Relaxed crystal structures

MnO (Cmmm), relaxed in r2SCAN+U:
{"group": "Cmmm", "cell": {"a": 4.435, "b": 23.114, "c": 3.36}, "sites": [["Mn", "2a", 0, 0, 0], ["Mn", "4i", 0, 0.295, 0], ["Mn", "4j", 0, 0.151, 0.5], ["Mn", "4j", 0, 0.4378, 0.5], ["O", "2b", 0.5, 0, 0], ["O", "4i", 0, 0.2049, 0], ["O", "4j", 0, 0.0617, 0.5], ["O", "4j", 0, 0.3487, 0.5]]}

MnO (R3m), relaxed in r2SCAN+U:
{"group": "R3m", "cell": {"a": 9.261, "c": 3.126}, "sites": [["Mn", "9b", 0.1238, 0.8762, 0], ["O", "9b", 0.8756, 0.1244, 0.8422]]}

Mn3O4 (C2/c), relaxed in r2SCAN+U:
{"group": "C2/c", "cell": {"a": 5.111, "b": 5.112, "c": 12.676, "beta": 97.85}, "sites": [["Mn", "4e", 0, 0.1673, 0.25], ["Mn", "8f", 0.021, 0.2981, 0.9201], ["O", "8f", 0.2212, 0.0866, 0.6701], ["O", "8f", 0.2281, 0.462, 0.0476]]}
